Relaxed structures: P63/mmc GaS(0001) on F-43m InAs(110)

10 cells of GaS(0001) on 4 of InAs(110), with [1-100] along [001]; the film is strained by −1.8% and −3.8% in the plane and +1.8% along its normal. The learned potential PET-MAD placed the film on the substrate, for up to three pairs of terminations. DFT then relaxed up to 6 Å on each side of the interface, with the rest of the substrate held and the rest of the film rigid, and the same atoms of each slab alone.

The interface (44 As, 60 Ga, 44 In and 60 S atoms), relaxed in r2SCAN+rVV10:
208
Lattice="0 6.0877 0 -17.2187 0 0 0 0 60.48" pbc="T T F"
As -15.061 1.722 7.45
As -10.756 1.722 7.45
As -6.452 1.722 7.45
As -2.147 1.722 7.45
In -17.216 0.433 8.182
In -12.911 0.433 8.182
In -8.607 0.433 8.182
In -4.302 0.433 8.182
In -15.057 3.034 9.761
In -10.752 3.034 9.761
In -6.447 3.034 9.761
In -2.143 3.034 9.761
As -17.21 4.554 9.884
As -12.905 4.554 9.884
As -8.6 4.554 9.884
As -4.296 4.554 9.884
In -17.215 0.021 12.036
In -12.911 0.021 12.036
In -8.606 0.021 12.036
In -4.301 0.021 12.036
As -15.062 1.553 11.977
As -10.758 1.553 11.977
As -6.453 1.553 11.977
As -2.148 1.553 11.977
In -15.066 3.044 14.153
In -10.762 3.044 14.153
In -6.457 3.044 14.153
In -2.152 3.044 14.153
As -12.914 4.566 14.153
As -8.609 4.566 14.153
As -4.305 4.566 14.153
As 0 4.566 14.153
In -12.914 0 16.305
In -8.609 0 16.305
In -4.305 0 16.305
In 0 0 16.305
As -15.066 1.522 16.305
As -10.762 1.522 16.305
As -6.457 1.522 16.305
As -2.152 1.522 16.305
In -15.066 3.044 18.458
In -10.762 3.044 18.458
In -6.457 3.044 18.458
In -2.152 3.044 18.458
As -12.914 4.566 18.458
As -8.609 4.566 18.458
As -4.305 4.566 18.458
As 0 4.566 18.458
In -12.914 0 20.61
In -8.609 0 20.61
In -4.305 0 20.61
In 0 0 20.61
As -15.066 1.522 20.61
As -10.762 1.522 20.61
As -6.457 1.522 20.61
As -2.152 1.522 20.61
In -15.066 3.044 22.762
In -10.762 3.044 22.762
In -6.457 3.044 22.762
In -2.152 3.044 22.762
As -12.914 4.566 22.762
As -8.609 4.566 22.762
As -4.305 4.566 22.762
As 0 4.566 22.762
In -12.915 0.016 24.886
In -8.61 0.015 24.888
In -4.308 0.015 24.888
In -0.003 0.016 24.886
As -15.068 1.544 24.93
As -10.762 1.545 24.932
As -6.459 1.546 24.932
As -2.155 1.545 24.931
As -12.918 4.544 27.03
As -8.614 4.546 27.035
As -4.31 4.546 27.035
As -0.005 4.544 27.03
In -15.072 3.019 27.143
In -10.763 3.018 27.148
In -2.16 3.019 27.146
In -6.461 3.017 27.15
In -12.925 0.416 28.742
In 0 0.415 28.745
In -8.622 0.413 28.756
In -4.307 0.411 28.759
As -6.465 1.703 29.445
As -2.151 1.711 29.445
As -15.071 1.721 29.451
As -10.776 1.714 29.451
S -14.953 0.212 32.623
S -11.519 0.222 32.616
S -8.076 0.24 32.595
S -4.62 0.243 32.593
S -1.17 0.226 32.61
S -16.68 3.279 32.581
S -13.229 3.276 32.58
S -9.784 3.292 32.596
S -6.345 3.305 32.609
S -2.908 3.297 32.6
Ga -14.955 2.251 33.701
Ga -11.509 2.255 33.709
Ga -8.066 2.263 33.714
Ga -4.625 2.265 33.716
Ga -1.181 2.257 33.706
Ga -16.678 5.276 33.736
Ga -13.232 5.272 33.737
Ga -9.787 5.293 33.731
Ga -6.346 5.311 33.725
Ga -2.904 5.299 33.73
Ga -14.955 2.255 36.145
Ga -11.511 2.254 36.149
Ga -1.179 2.254 36.147
Ga -8.067 2.252 36.151
Ga -4.623 2.252 36.152
Ga -16.677 5.294 36.161
Ga -13.233 5.293 36.162
Ga -9.788 5.297 36.159
Ga -6.345 5.301 36.156
Ga -2.902 5.299 36.159
S -14.955 0.238 37.274
S -11.511 0.238 37.274
S -8.067 0.238 37.274
S -4.624 0.238 37.274
S -1.18 0.238 37.274
S -16.677 3.282 37.274
S -13.233 3.282 37.274
S -9.789 3.282 37.274
S -6.345 3.282 37.274
S -2.902 3.282 37.274
S -14.95 2.252 40.446
S -11.506 2.252 40.446
S -8.062 2.252 40.446
S -4.618 2.252 40.446
S -1.175 2.252 40.446
S -16.671 5.296 40.446
S -13.228 5.296 40.446
S -9.784 5.296 40.446
S -6.34 5.296 40.446
S -2.897 5.296 40.446
Ga -14.95 0.239 41.563
Ga -11.506 0.239 41.563
Ga -8.062 0.239 41.563
Ga -4.618 0.239 41.563
Ga -1.175 0.239 41.563
Ga -16.671 3.282 41.563
Ga -13.228 3.282 41.563
Ga -9.784 3.282 41.563
Ga -6.34 3.282 41.563
Ga -2.897 3.282 41.563
Ga -14.956 0.244 43.994
Ga -11.512 0.244 43.994
Ga -8.068 0.244 43.994
Ga -4.624 0.244 43.994
Ga -1.181 0.244 43.994
Ga -16.677 3.288 43.994
Ga -13.234 3.288 43.994
Ga -9.79 3.288 43.994
Ga -6.346 3.288 43.994
Ga -2.902 3.288 43.994
S -14.956 2.259 45.114
S -11.512 2.259 45.114
S -8.069 2.259 45.114
S -4.625 2.259 45.114
S -1.181 2.259 45.114
S -16.678 5.303 45.114
S -13.234 5.303 45.114
S -9.791 5.303 45.114
S -6.347 5.303 45.114
S -2.903 5.303 45.114
S -14.956 0.242 48.354
S -11.512 0.242 48.354
S -8.068 0.242 48.354
S -4.625 0.242 48.354
S -1.181 0.242 48.354
S -16.678 3.285 48.354
S -13.234 3.285 48.354
S -9.79 3.285 48.354
S -6.346 3.285 48.354
S -2.903 3.285 48.354
Ga -14.954 2.257 49.474
Ga -11.511 2.257 49.474
Ga -8.067 2.257 49.474
Ga -4.623 2.257 49.474
Ga -1.179 2.257 49.474
Ga -16.676 5.301 49.474
Ga -13.232 5.301 49.474
Ga -9.789 5.301 49.474
Ga -6.345 5.301 49.474
Ga -2.901 5.301 49.474
Ga -14.956 2.26 51.914
Ga -11.513 2.26 51.914
Ga -8.069 2.26 51.914
Ga -4.625 2.26 51.914
Ga -1.181 2.26 51.914
Ga -16.678 5.303 51.914
Ga -13.235 5.303 51.914
Ga -9.791 5.303 51.914
Ga -6.347 5.303 51.914
Ga -2.903 5.303 51.914
S -14.956 0.245 53.038
S -11.513 0.245 53.038
S -8.069 0.245 53.038
S -4.625 0.245 53.038
S -1.181 0.245 53.038
S -16.678 3.289 53.038
S -13.235 3.289 53.038
S -9.791 3.289 53.038
S -6.347 3.289 53.038
S -2.903 3.289 53.038

The strained slab of P63/mmc GaS(0001) alone (60 Ga and 60 S atoms), relaxed in r2SCAN+rVV10:
120
Lattice="0 6.0877 0 -17.2187 0 0 0 0 33.6" pbc="T T F"
S -14.956 0.236 6.576
S -11.512 0.236 6.576
S -8.069 0.236 6.576
S -4.625 0.236 6.576
S -1.181 0.236 6.576
S -16.678 3.28 6.576
S -13.234 3.28 6.576
S -9.79 3.28 6.576
S -6.347 3.28 6.576
S -2.903 3.28 6.576
Ga -14.956 2.252 7.699
Ga -11.512 2.252 7.699
Ga -8.069 2.252 7.699
Ga -4.625 2.252 7.699
Ga -1.181 2.252 7.699
Ga -16.678 5.295 7.699
Ga -13.234 5.295 7.699
Ga -9.79 5.295 7.699
Ga -6.347 5.295 7.699
Ga -2.903 5.295 7.699
Ga -14.954 2.249 10.14
Ga -11.51 2.249 10.14
Ga -8.066 2.249 10.14
Ga -4.623 2.249 10.14
Ga -1.179 2.249 10.14
Ga -16.676 5.293 10.14
Ga -13.232 5.293 10.14
Ga -9.788 5.293 10.14
Ga -6.345 5.293 10.14
Ga -2.901 5.293 10.14
S -14.955 0.234 11.26
S -11.511 0.234 11.26
S -8.068 0.234 11.26
S -4.624 0.234 11.26
S -1.18 0.234 11.26
S -16.677 3.278 11.26
S -13.233 3.278 11.26
S -9.789 3.278 11.26
S -6.346 3.278 11.26
S -2.902 3.278 11.26
S -14.95 2.248 14.432
S -11.506 2.248 14.432
S -8.062 2.248 14.432
S -4.619 2.248 14.432
S -1.175 2.248 14.432
S -16.672 5.292 14.432
S -13.228 5.292 14.432
S -9.784 5.292 14.432
S -6.341 5.292 14.432
S -2.897 5.292 14.432
Ga -14.95 0.235 15.55
Ga -11.506 0.235 15.55
Ga -8.062 0.235 15.55
Ga -4.619 0.235 15.55
Ga -1.175 0.235 15.55
Ga -16.672 3.279 15.55
Ga -13.228 3.279 15.55
Ga -9.784 3.279 15.55
Ga -6.341 3.279 15.55
Ga -2.897 3.279 15.55
Ga -14.956 0.241 17.98
Ga -11.512 0.241 17.98
Ga -8.068 0.241 17.98
Ga -4.625 0.241 17.98
Ga -1.181 0.241 17.98
Ga -16.678 3.285 17.98
Ga -13.234 3.285 17.98
Ga -9.79 3.285 17.98
Ga -6.346 3.285 17.98
Ga -2.903 3.285 17.98
S -14.957 2.256 19.1
S -11.513 2.256 19.1
S -8.069 2.256 19.1
S -4.625 2.256 19.1
S -1.182 2.256 19.1
S -16.678 5.299 19.1
S -13.235 5.299 19.1
S -9.791 5.299 19.1
S -6.347 5.299 19.1
S -2.904 5.299 19.1
S -14.956 0.238 22.341
S -11.512 0.238 22.341
S -8.069 0.238 22.341
S -4.625 0.238 22.341
S -1.181 0.238 22.341
S -16.678 3.282 22.341
S -13.234 3.282 22.341
S -9.79 3.282 22.341
S -6.347 3.282 22.341
S -2.903 3.282 22.341
Ga -14.954 2.253 23.46
Ga -11.511 2.253 23.46
Ga -8.067 2.253 23.46
Ga -4.623 2.253 23.46
Ga -1.18 2.253 23.46
Ga -16.676 5.297 23.46
Ga -13.233 5.297 23.46
Ga -9.789 5.297 23.46
Ga -6.345 5.297 23.46
Ga -2.901 5.297 23.46
Ga -14.957 2.256 25.9
Ga -11.513 2.256 25.9
Ga -8.069 2.256 25.9
Ga -4.626 2.256 25.9
Ga -1.182 2.256 25.9
Ga -16.679 5.3 25.9
Ga -13.235 5.3 25.9
Ga -9.791 5.3 25.9
Ga -6.347 5.3 25.9
Ga -2.904 5.3 25.9
S -14.957 0.241 27.024
S -11.513 0.241 27.024
S -8.069 0.241 27.024
S -4.626 0.241 27.024
S -1.182 0.241 27.024
S -16.679 3.285 27.024
S -13.235 3.285 27.024
S -9.791 3.285 27.024
S -6.347 3.285 27.024
S -2.904 3.285 27.024
